Relaxed crystal structures

ScFeSi (P-62m), relaxed in r2SCAN:
{"group": "P-62m", "cell": {"a": 6.399, "c": 3.96}, "sites": [["Sc", "3f", 0.4241, 0, 0], ["Si", "1a", 0, 0, 0], ["Fe", "3g", 0.7782, 0, 0.5], ["Si", "2d", "1/3", "2/3", 0.5]]}

Ti3Fe3BeSi2 (P-62m), relaxed in r2SCAN:
{"group": "P-62m", "cell": {"a": 6.302, "c": 3.32}, "sites": [["Ti", "3f", 0.3986, 0, 0], ["Be", "1a", 0, 0, 0], ["Fe", "3g", 0.7585, 0, 0.5], ["Si", "2d", "1/3", "2/3", 0.5]]}

Sc3Fe3Si2B (P-62m), relaxed in r2SCAN:
{"group": "P-62m", "cell": {"a": 6.402, "c": 3.718}, "sites": [["Sc", "3f", 0.3942, 0, 0], ["B", "1a", 0, 0, 0], ["Fe", "3g", 0.7818, 0, 0.5], ["Si", "2d", "1/3", "2/3", 0.5]]}

Hf3Fe3Ga2Si (P-62m), relaxed in r2SCAN:
{"group": "P-62m", "cell": {"a": 6.79, "c": 3.476}, "sites": [["Hf", "3f", 0.4014, 0, 0], ["Si", "1a", 0, 0, 0], ["Fe", "3g", 0.7546, 0, 0.5], ["Ga", "2d", "1/3", "2/3", 0.5]]}

Hf3Fe3GaGe2 (P-62m), relaxed in r2SCAN:
{"group": "P-62m", "cell": {"a": 6.733, "c": 3.589}, "sites": [["Hf", "3f", 0.4092, 0, 0], ["Ga", "1a", 0, 0, 0], ["Fe", "3g", 0.7472, 0, 0.5], ["Ge", "2d", "1/3", "2/3", 0.5]]}

HfFeGa (P-62m), relaxed in r2SCAN:
{"group": "P-62m", "cell": {"a": 6.672, "c": 3.764}, "sites": [["Hf", "3f", 0.4138, 0, 0], ["Ga", "1a", 0, 0, 0], ["Fe", "3g", 0.7576, 0, 0.5], ["Ga", "2d", "1/3", "2/3", 0.5]]}

Sc3Fe3BeSi2 (P-62m), relaxed in r2SCAN:
{"group": "P-62m", "cell": {"a": 6.422, "c": 3.836}, "sites": [["Sc", "3f", 0.4078, 0, 0], ["Be", "1a", 0, 0, 0], ["Fe", "3g", 0.7795, 0, 0.5], ["Si", "2d", "1/3", "2/3", 0.5]]}

Zr3Fe3Ga2Si (P-62m), relaxed in r2SCAN:
{"group": "P-62m", "cell": {"a": 6.845, "c": 3.555}, "sites": [["Zr", "3f", 0.4038, 0, 0], ["Si", "1a", 0, 0, 0], ["Fe", "3g", 0.7567, 0, 0.5], ["Ga", "2d", "1/3", "2/3", 0.5]]}

Hf3Fe3Ga2Ge (P-62m), relaxed in r2SCAN:
{"group": "P-62m", "cell": {"a": 6.83, "c": 3.52}, "sites": [["Hf", "3f", 0.4058, 0, 0], ["Ge", "1a", 0, 0, 0], ["Fe", "3g", 0.7465, 0, 0.5], ["Ga", "2d", "1/3", "2/3", 0.5]]}

Zr3Fe3BeSi2 (P-62m), relaxed in r2SCAN:
{"group": "P-62m", "cell": {"a": 6.513, "c": 3.728}, "sites": [["Zr", "3f", 0.4015, 0, 0], ["Be", "1a", 0, 0, 0], ["Fe", "3g", 0.7708, 0, 0.5], ["Si", "2d", "1/3", "2/3", 0.5]]}
